Relaxed point defects in CaThBr6 (Pmma)

Each is one defect in a periodic cell, named by the atoms that it adds and removes. Nearby atoms may have rearranged, and its site needn't be the most stable one. Unless it was free, the lattice is the bulk crystal's, which may come from another functional.

Br in place of one Th atom (Br37Ca6Th5, charge -4, atomic moments summing to 0.8 μB), loosely relaxed in r2SCAN+rVV10:
48
Lattice="-9.079 4.2112 0 9.079 8.4224 0 0 4.2112 -12.1316" pbc="T T T"
Br 2.281 10.412 -11.173
Br 2.281 14.861 -11.097
Br 2.302 6.206 -10.875
Br -0.58 12.571 -10.602
Br -3.989 12.548 -10.451
Br 5.155 12.755 -10.511
Br -0.557 4.337 -10.417
Br -3.937 8.303 -10.362
Br -0.554 8.268 -10.351
Th 6.807 10.51 -9.478
Ca 2.287 12.586 -9.368
Th -2.254 10.49 -9.303
Th -2.237 6.282 -8.98
Ca 2.275 8.408 -9.033
Ca -6.789 8.357 -8.887
Br 0.41 14.56 -8.053
Br 4.091 10.589 -7.993
Br 0.459 10.589 -7.946
Br -4.949 6.112 -7.828
Br -4.959 10.536 -7.783
Br 0.457 6.337 -7.661
Br -2.288 12.66 -7.293
Br -2.19 4.024 -7.171
Br -2.274 8.496 -7.079
Br -6.893 8.022 -5.893
Br 2.238 8.808 -5.349
Br 2.268 12.789 -5.155
Br -4.012 6.487 -4.363
Br 5.141 10.659 -4.375
Br -0.622 10.759 -4.36
Br -0.592 2.243 -4.345
Br -0.737 6.281 -4.056
Br -3.855 10.42 -4.051
Br 2.369 5.795 -3.298
Th -6.796 6.834 -3.306
Th 2.234 10.585 -3.189
Ca -2.257 4.197 -2.763
Ca 6.719 8.519 -2.836
Ca -2.276 8.355 -2.648
Br -5.195 4.347 -1.843
Br 3.894 8.719 -1.759
Br 0.626 12.781 -1.815
Br 0.508 8.788 -1.717
Br 0.542 3.833 -1.43
Br -4.964 7.929 -1.395
Br -2.348 2.115 -0.794
Br -2.122 6.155 -0.494
Br -2.387 10.586 -0.517

Ca in place of one Br atom (Br35Ca7Th6, charge +1), loosely relaxed in r2SCAN+rVV10:
48
Lattice="-9.079 4.2112 0 9.079 8.4224 0 0 4.2112 -12.1316" pbc="T T T"
Br 2.064 10.268 -11.747
Br 2.067 6.453 -11.406
Br 2.155 14.844 -11.227
Br -3.987 12.485 -10.542
Br -0.629 12.476 -10.518
Br 5.063 12.848 -10.49
Br -0.694 4.464 -10.437
Br -3.973 8.431 -10.345
Br -0.682 8.378 -10.176
Th 6.776 10.556 -9.535
Ca 2.164 12.754 -9.275
Ca 2.21 8.383 -9.177
Ca -6.936 8.461 -9.225
Th -2.368 10.586 -8.977
Th -2.426 6.3 -8.817
Br 3.943 10.551 -8.22
Br 0.365 14.772 -8.006
Br 0.489 10.573 -7.875
Br -5.192 6.35 -7.773
Br 3.918 6.359 -7.838
Br 0.4 6.293 -7.685
Br -2.363 12.815 -7.198
Br -2.419 3.997 -7.115
Br -2.351 8.523 -6.898
Br 2.33 12.628 -5.198
Br 2.484 4.308 -5.068
Br 2.265 8.268 -5.027
Br -3.831 6.397 -4.373
Br 5.084 10.378 -4.433
Br -0.476 10.516 -4.266
Br -0.398 2.287 -4.177
Br 5.238 6.324 -4.081
Br -0.315 6.007 -3.816
Ca -2.549 4.138 -3.203
Th 2.314 10.504 -3.152
Th -6.629 6.373 -3.144
Th 2.521 6.224 -2.807
Ca 6.944 8.455 -2.842
Ca -2.076 8.354 -2.736
Br 0.698 12.635 -1.765
Br -5.079 4.162 -1.735
Br -4.918 8.246 -1.665
Br 0.707 8.545 -1.646
Br 4.06 8.592 -1.631
Br -2.064 2.294 -0.96
Ca 0.177 4.124 -0.756
Br -2.074 6.039 -0.828
Br -2.229 10.578 -0.541

Ca in place of one Br atom (Br35Ca7Th6, charge +3), loosely relaxed in r2SCAN+rVV10:
48
Lattice="-9.079 4.2112 0 9.079 8.4224 0 0 4.2112 -12.1316" pbc="T T T"
Br 2.261 6.243 -11.516
Br 2.307 10.612 -11.495
Br 2.227 14.704 -11.231
Br -3.861 8.545 -10.554
Br -0.604 4.219 -10.478
Br -0.516 8.458 -10.462
Br -3.929 12.465 -10.505
Br -0.568 12.572 -10.468
Br 5.076 12.688 -10.539
Th -2.324 6.369 -9.364
Ca -6.626 8.385 -9.429
Th 6.741 10.482 -9.445
Ca 2.359 8.432 -9.334
Ca 2.308 12.674 -9.248
Th -2.18 10.522 -8.998
Br 4.04 10.501 -8.057
Br 0.603 6.268 -7.99
Br -5.015 6.392 -7.933
Br -5.019 10.497 -7.878
Br 0.606 10.522 -7.87
Br 0.527 14.776 -7.926
Br -2.447 4.209 -7.225
Br -2.247 12.766 -7.169
Br -2.194 8.295 -7.119
Ca 0.126 4.222 -6.118
Br 2.303 12.815 -4.964
Br 2.248 8.228 -4.949
Br 5.16 10.515 -4.341
Br -0.659 10.55 -4.342
Br -0.298 2.232 -4.162
Br -0.383 6.188 -4.18
Br 4.826 6.224 -4.078
Br -4.178 6.4 -4.108
Th 2.224 10.523 -3.31
Ca 6.729 8.382 -2.813
Ca -2.323 8.465 -2.798
Ca -2.36 4.19 -2.722
Th -6.683 6.157 -2.434
Th 2.359 6.477 -2.392
Br 0.556 8.62 -1.672
Br 0.577 12.447 -1.687
Br -5.117 3.919 -1.592
Br 0.673 4.209 -1.633
Br 3.964 8.716 -1.615
Br -5.079 8.411 -1.518
Br -2.184 6.33 -0.885
Br -2.129 2.075 -0.749
Br -2.367 10.543 -0.663

Ca in place of one Br atom (Br35Ca7Th6, charge +2, atomic moments summing to 0.4 μB), relaxed in r2SCAN+rVV10:
48
Lattice="-9.079 4.2112 0 9.079 8.4224 0 0 4.2112 -12.1316" pbc="T T T"
Br 2.264 6.288 -11.475
Br 2.307 10.571 -11.463
Br 2.242 14.705 -11.28
Br -0.586 4.229 -10.49
Br -3.847 8.544 -10.534
Br -3.896 12.468 -10.476
Br -0.554 12.565 -10.452
Br 5.1 12.673 -10.539
Br -0.529 8.457 -10.43
Ca -6.622 8.408 -9.472
Ca 2.373 8.434 -9.368
Th 6.774 10.496 -9.424
Th -2.304 6.351 -9.339
Ca 2.323 12.639 -9.301
Th -2.173 10.518 -8.967
Br 0.627 6.259 -7.968
Br -4.993 6.366 -7.953
Br 4.074 10.513 -8.036
Br 0.62 10.519 -7.853
Br 0.578 14.793 -7.938
Br -4.992 10.493 -7.85
Br -2.314 4.204 -7.191
Br -2.185 8.284 -7.097
Br -2.213 12.775 -7.149
Ca 0.361 4.215 -5.994
Br 2.223 8.262 -4.954
Br 2.261 12.792 -4.983
Br -0.646 10.547 -4.307
Br 5.085 10.515 -4.315
Br -0.439 2.217 -4.178
Br -0.479 6.2 -4.2
Br -4.15 6.424 -4.17
Br 4.895 6.222 -4.126
Th 2.209 10.534 -3.206
Ca 6.706 8.379 -2.788
Ca -2.337 8.455 -2.796
Ca -2.405 4.205 -2.737
Th -6.746 6.293 -2.617
Th 2.302 6.339 -2.576
Br 0.545 8.543 -1.689
Br 0.552 12.534 -1.7
Br -5.159 4.037 -1.625
Br 0.578 4.201 -1.563
Br 3.924 8.603 -1.644
Br -5.083 8.417 -1.503
Br -2.222 6.33 -0.871
Br -2.218 2.091 -0.728
Br -2.326 10.525 -0.638

Ca in place of one Th atom (Br36Ca7Th5, charge -2), relaxed in r2SCAN+rVV10:
48
Lattice="-9.079 4.2112 0 9.079 8.4224 0 0 4.2112 -12.1316" pbc="T T T"
Br 2.271 6.307 -11.178
Br 2.27 10.515 -11.169
Br 2.263 14.753 -11.196
Br -0.583 4.228 -10.474
Br -3.951 8.409 -10.466
Br -0.588 8.412 -10.463
Br 5.117 8.406 -10.476
Br -0.59 12.621 -10.485
Br 5.128 12.657 -10.479
Th 6.803 10.526 -9.273
Th -2.264 6.316 -9.203
Ca -6.807 8.42 -9.201
Ca 2.267 8.425 -9.201
Th -2.272 10.525 -9.229
Ca 2.267 12.626 -9.238
Br -5.023 6.305 -7.886
Br 0.486 6.312 -7.869
Br -5.02 10.525 -7.878
Br 0.468 10.536 -7.883
Br 4.068 10.543 -7.899
Br 0.474 14.723 -7.913
Br -2.262 4.191 -7.187
Br -2.272 8.425 -7.171
Br -2.279 12.647 -7.197
Br 2.249 4.13 -5.144
Br 2.293 8.506 -5.139
Br 2.269 12.627 -5.076
Br -0.565 2.058 -4.246
Br -4.024 6.276 -4.239
Br -0.633 6.33 -4.248
Br 5.175 6.301 -4.244
Br -0.515 10.565 -4.228
Br 5.105 10.568 -4.235
Ca 2.266 6.315 -3.138
Th -6.809 6.395 -3.056
Th 2.268 10.446 -3.046
Ca -2.204 4.232 -2.812
Ca -2.27 8.417 -2.821
Ca 6.745 8.399 -2.806
Br -5.17 4.208 -1.707
Br 0.615 4.175 -1.709
Br -5.146 8.381 -1.712
Br 0.606 8.457 -1.707
Br 3.925 8.452 -1.706
Br 0.628 12.638 -1.707
Br -2.27 2.107 -0.734
Br -2.26 6.303 -0.699
Br -2.282 10.533 -0.674

Ca in place of one Th atom (Br36Ca7Th5, charge -1, atomic moments summing to 0.8 μB), loosely relaxed in r2SCAN+rVV10:
48
Lattice="-9.079 4.2112 0 9.079 8.4224 0 0 4.2112 -12.1316" pbc="T T T"
Br 2.272 6.315 -11.2
Br 2.271 10.514 -11.188
Br 2.266 14.75 -11.22
Br -0.591 4.234 -10.473
Br -3.939 8.408 -10.462
Br -0.599 8.417 -10.458
Br 5.131 8.403 -10.472
Br -0.601 12.616 -10.482
Br 5.141 12.658 -10.48
Th -2.262 6.314 -9.151
Ca -6.807 8.421 -9.203
Ca 2.267 8.425 -9.19
Th -2.272 10.523 -9.177
Th 6.806 10.53 -9.235
Ca 2.268 12.626 -9.233
Br -5.027 6.305 -7.884
Br 0.492 6.312 -7.865
Br -5.024 10.526 -7.874
Br 0.474 10.536 -7.876
Br 4.066 10.546 -7.899
Br 0.479 14.723 -7.915
Br -2.278 12.652 -7.168
Br -2.262 4.187 -7.147
Br -2.27 8.425 -7.133
Br 2.248 4.13 -5.151
Br 2.289 8.505 -5.146
Br 2.268 12.625 -5.077
Br -0.563 2.074 -4.252
Br -0.643 6.334 -4.263
Br 5.184 6.294 -4.253
Br -4.025 6.288 -4.24
Br 5.101 10.548 -4.237
Br -0.515 10.555 -4.228
Ca 2.263 6.315 -3.166
Th -6.816 6.391 -3.068
Th 2.272 10.448 -3.052
Ca -2.214 4.233 -2.841
Ca -2.267 8.418 -2.839
Ca 6.755 8.396 -2.826
Br -5.175 4.219 -1.7
Br 0.622 4.177 -1.691
Br -5.174 8.404 -1.702
Br 0.628 8.432 -1.696
Br 3.915 8.444 -1.688
Br 0.632 12.635 -1.699
Br -2.27 2.11 -0.79
Br -2.268 6.309 -0.745
Br -2.276 10.524 -0.707

Th in place of one Br atom (Br35Ca6Th7, charge +1), loosely relaxed in r2SCAN+rVV10:
48
Lattice="-9.079 4.2112 0 9.079 8.4224 0 0 4.2112 -12.1316" pbc="T T T"
Br 2.177 14.709 -11.486
Br 1.95 6.678 -11.397
Br 2.31 10.427 -11.145
Br -0.684 4.431 -10.515
Br 5.108 12.831 -10.543
Br -3.991 8.486 -10.401
Br -3.993 12.485 -10.444
Br -0.656 12.46 -10.437
Br -0.676 8.568 -10.256
Ca -6.906 8.478 -9.391
Th 6.756 10.56 -9.445
Ca 2.184 12.711 -9.258
Th -2.366 6.388 -8.938
Ca 2.212 8.461 -8.949
Th -2.36 10.555 -8.827
Br 0.43 14.82 -8.105
Br 4.009 10.635 -8.02
Br -5.171 6.328 -7.892
Br 0.448 6.316 -7.797
Br -5.172 10.524 -7.771
Br 0.459 10.62 -7.697
Br -2.333 4.119 -7.135
Br -2.347 12.877 -7.109
Br -2.37 8.408 -6.847
Br -6.747 8.234 -5.372
Br 2.238 8.587 -5.171
Br 2.375 12.409 -4.969
Br -0.474 2.042 -4.374
Br -3.954 6.463 -4.252
Br -3.725 10.421 -4.255
Br 5.073 10.26 -4.223
Br -0.429 5.843 -3.967
Br -0.421 10.397 -3.975
Th 2.504 6.232 -3.503
Ca -2.626 4.106 -3.301
Th -6.82 6.315 -3.171
Ca 6.976 8.408 -2.782
Th 2.328 10.384 -2.762
Ca -2.162 8.368 -2.695
Br -5.084 4.204 -1.67
Br 3.693 4.23 -1.667
Br 4.051 8.229 -1.666
Br 0.675 12.664 -1.654
Br 0.724 8.002 -1.623
Br -1.589 2.615 -1.06
Th 0.582 4.856 -0.982
Br -2.177 6.102 -0.867
Br -2.21 10.474 -0.583

Th in place of one Br atom (Br35Ca6Th7, charge +3, atomic moments summing to 1 μB), loosely relaxed in r2SCAN+rVV10:
48
Lattice="-9.079 4.2112 0 9.079 8.4224 0 0 4.2112 -12.1316" pbc="T T T"
Br 2.309 10.538 -11.484
Br 2.238 6.337 -11.429
Br 2.228 14.702 -11.276
Br 5.125 12.69 -10.553
Br -3.752 8.604 -10.549
Br -3.853 12.392 -10.478
Br -0.541 4.203 -10.45
Br -0.459 8.45 -10.385
Br -0.508 12.583 -10.407
Ca -6.476 8.431 -9.545
Th 6.734 10.477 -9.505
Th -2.277 6.352 -9.404
Ca 2.455 8.459 -9.377
Ca 2.378 12.595 -9.337
Th -2.093 10.527 -8.891
Br -4.893 6.349 -7.976
Br 4.15 10.54 -8.023
Br 0.773 6.194 -7.893
Br -4.896 10.462 -7.773
Br 0.69 10.52 -7.803
Br 0.771 14.868 -7.842
Br -2.12 12.857 -7.165
Br -2.119 4.197 -7.144
Br -2.069 8.219 -7.124
Th 0.698 4.218 -5.75
Br 2.141 8.289 -4.96
Br 2.178 12.726 -5.024
Br -0.619 2.154 -4.282
Br -0.639 6.248 -4.28
Br -4.224 6.432 -4.259
Br 4.974 10.5 -4.294
Br -0.729 10.555 -4.266
Br 4.843 6.257 -4.133
Th 2.119 10.528 -3.144
Ca -2.583 4.189 -2.756
Th -6.788 6.26 -2.753
Ca -2.44 8.489 -2.789
Ca 6.607 8.362 -2.737
Th 2.281 6.388 -2.611
Br 0.518 4.186 -1.722
Br 0.475 8.515 -1.67
Br 0.474 12.586 -1.699
Br -5.243 4.053 -1.598
Br 3.869 8.624 -1.605
Br 3.92 4.178 -1.549
Br -2.244 6.322 -0.963
Br -2.236 2.111 -0.713
Br -2.36 10.509 -0.585

Th in place of one Br atom (Br35Ca6Th7, charge +2, atomic moments summing to 0.5 μB), relaxed in r2SCAN+rVV10:
48
Lattice="-9.079 4.2112 0 9.079 8.4224 0 0 4.2112 -12.1316" pbc="T T T"
Br 2.218 14.696 -11.47
Br 2.324 10.478 -11.358
Br 2.235 6.426 -11.278
Br 5.105 12.629 -10.565
Br -0.544 4.204 -10.506
Br -3.801 8.679 -10.54
Br -0.502 8.534 -10.384
Br -3.857 12.409 -10.407
Br -0.526 12.55 -10.379
Ca -6.549 8.423 -9.638
Th -2.3 6.374 -9.523
Th 6.755 10.496 -9.438
Ca 2.353 12.562 -9.373
Ca 2.446 8.476 -9.265
Th -2.13 10.518 -8.82
Br -4.961 6.358 -8.094
Br 0.725 6.265 -7.959
Br 4.143 10.572 -7.953
Br 0.733 14.821 -7.947
Br -4.951 10.43 -7.719
Br 0.643 10.528 -7.74
Br -2.15 4.256 -7.236
Br -2.141 8.166 -7.13
Br -2.151 12.856 -7.099
Th 0.822 4.257 -5.846
Br 2.211 12.543 -4.994
Br 2.18 8.419 -4.906
Br -0.58 2.235 -4.385
Br -4.124 6.426 -4.379
Br -0.576 6.202 -4.303
Br 4.918 6.239 -4.186
Br -0.684 10.543 -4.134
Br 5.04 10.478 -4.123
Th -6.798 6.384 -3.051
Th 2.155 10.521 -2.867
Th 2.244 6.246 -2.799
Ca -2.432 8.468 -2.796
Ca -2.508 4.216 -2.742
Ca 6.627 8.313 -2.68
Br 0.484 8.369 -1.663
Br 0.479 12.772 -1.735
Br 0.506 4.13 -1.647
Br -5.227 4.245 -1.63
Br -5.16 8.354 -1.576
Br 3.886 8.429 -1.592
Br -2.255 6.338 -0.944
Br -2.316 2.139 -0.597
Br -2.306 10.461 -0.56

Th in place of one Br atom (Br35Ca6Th7, charge +4, atomic moments summing to 0.4 μB), relaxed in r2SCAN+rVV10:
48
Lattice="-9.079 4.2112 0 9.079 8.4224 0 0 4.2112 -12.1316" pbc="T T T"
Br 2.226 6.314 -11.493
Br 2.328 10.561 -11.505
Br 2.191 14.689 -11.244
Br -3.754 8.671 -10.58
Br 5.098 12.674 -10.581
Br -3.866 12.343 -10.481
Br -0.553 4.197 -10.449
Br -0.449 8.493 -10.4
Br -0.513 12.537 -10.414
Ca -6.445 8.415 -9.554
Th 6.709 10.442 -9.586
Th -2.318 6.383 -9.535
Ca 2.464 8.47 -9.363
Ca 2.379 12.596 -9.318
Th -2.086 10.531 -8.834
Br 4.146 10.529 -8.056
Br 0.748 6.223 -7.953
Br -4.904 6.354 -8.011
Br 0.73 14.821 -7.867
Br -4.926 10.459 -7.771
Br 0.706 10.517 -7.779
Br -2.226 4.208 -7.156
Br -2.098 8.174 -7.163
Br -2.143 12.886 -7.171
Th 0.439 4.223 -5.957
Br 2.195 12.844 -4.953
Br 2.171 8.185 -4.927
Br -0.627 6.211 -4.296
Br 4.989 10.507 -4.325
Br -0.718 10.554 -4.311
Br -0.582 2.219 -4.246
Br -4.233 6.435 -4.174
Br 4.854 6.246 -4.077
Th 2.115 10.523 -3.245
Ca 6.613 8.362 -2.752
Ca -2.397 8.478 -2.804
Ca -2.588 4.198 -2.739
Th -6.719 6.248 -2.523
Th 2.365 6.408 -2.448
Br 0.567 4.215 -1.666
Br 0.496 8.533 -1.685
Br 0.472 12.554 -1.712
Br -5.232 3.961 -1.559
Br 3.893 8.696 -1.59
Br -5.075 8.403 -1.472
Br -2.204 6.324 -0.972
Br -2.193 2.118 -0.672
Br -2.338 10.506 -0.586

Th in place of one Ca atom (Br36Ca5Th7, charge +2), loosely relaxed in r2SCAN+rVV10:
48
Lattice="-9.079 4.2112 0 9.079 8.4224 0 0 4.2112 -12.1316" pbc="T T T"
Br 2.274 10.53 -11.497
Br 2.285 6.184 -11.16
Br 2.259 14.883 -11.161
Br -0.57 4.291 -10.485
Br -0.542 8.268 -10.48
Br -3.966 8.364 -10.481
Br -3.998 12.544 -10.523
Br -0.531 12.717 -10.521
Br 5.083 12.791 -10.48
Th -2.156 10.527 -9.391
Th 6.702 10.534 -9.402
Ca 2.283 8.464 -9.279
Ca 2.26 12.591 -9.278
Th -2.269 6.321 -9.101
Th -6.81 8.432 -9.104
Br 0.534 10.518 -7.999
Br 4.013 10.517 -8.009
Br -5.042 10.481 -7.862
Br 0.507 14.808 -7.889
Br 0.539 6.262 -7.76
Br -5.09 6.394 -7.782
Br -2.259 12.637 -7.328
Br -2.331 4.148 -7.196
Br -2.219 8.492 -7.192
Br 2.27 12.645 -5.28
Br 2.288 4.368 -4.989
Br 2.264 8.235 -4.981
Br 5.062 10.497 -4.355
Br -0.525 2.123 -4.328
Br -3.958 6.334 -4.271
Br -0.566 10.503 -4.309
Br -0.491 6.322 -3.976
Br 5.041 6.3 -3.979
Th -6.803 6.298 -3.201
Th 2.263 10.533 -3.239
Ca -2.273 4.176 -2.82
Ca 6.813 8.449 -2.83
Ca -2.261 8.423 -2.681
Th 2.275 6.315 -2.644
Br -5.17 4.2 -1.777
Br 0.631 12.618 -1.777
Br 0.639 4.019 -1.635
Br -5.146 8.223 -1.617
Br 0.613 8.625 -1.623
Br 3.905 8.616 -1.643
Br -2.269 2.101 -0.815
Br -2.175 6.255 -0.564
Br -2.359 10.589 -0.561

Th in place of one Ca atom (Br36Ca5Th7, charge +1, atomic moments summing to 0.7 μB), loosely relaxed in r2SCAN+rVV10:
48
Lattice="-9.079 4.2112 0 9.079 8.4224 0 0 4.2112 -12.1316" pbc="T T T"
Br 2.246 10.523 -11.519
Br 2.333 6.215 -11.206
Br 2.262 14.873 -11.206
Br -0.505 4.302 -10.548
Br 5.112 8.411 -10.489
Br -0.558 12.754 -10.491
Br 5.036 12.784 -10.535
Br -0.572 8.242 -10.439
Br -3.952 8.32 -10.449
Th -2.176 10.539 -9.36
Ca 2.288 8.482 -9.317
Th 6.728 10.718 -9.263
Ca 2.244 12.588 -9.323
Th -6.793 8.432 -9.18
Th -2.265 6.149 -9.013
Br 0.535 10.52 -8.011
Br 3.956 10.554 -7.975
Br -5.056 10.479 -7.888
Br 0.539 14.847 -7.872
Br -5.136 6.373 -7.773
Br 0.592 6.216 -7.744
Br -2.272 12.623 -7.285
Br -2.226 8.482 -7.185
Br -2.34 4.134 -6.939
Br 2.284 12.635 -5.222
Br 2.281 4.348 -4.972
Br 2.258 8.245 -4.999
Br 5.048 10.491 -4.361
Br -0.505 2.103 -4.33
Br -3.973 6.338 -4.253
Br -0.544 10.51 -4.306
Br -0.495 6.324 -4.007
Br 5.031 6.289 -4.035
Th -6.805 6.302 -3.171
Th 2.269 10.511 -3.215
Ca -2.274 4.176 -2.854
Ca 6.815 8.431 -2.867
Th 2.273 6.319 -2.68
Ca -2.262 8.431 -2.688
Br -5.166 4.192 -1.778
Br 0.645 12.617 -1.783
Br 3.909 8.586 -1.656
Br 0.628 4.035 -1.636
Br -5.149 8.254 -1.615
Br 0.612 8.601 -1.623
Br -2.27 2.094 -0.903
Br -2.327 10.603 -0.683
Br -2.196 6.257 -0.604
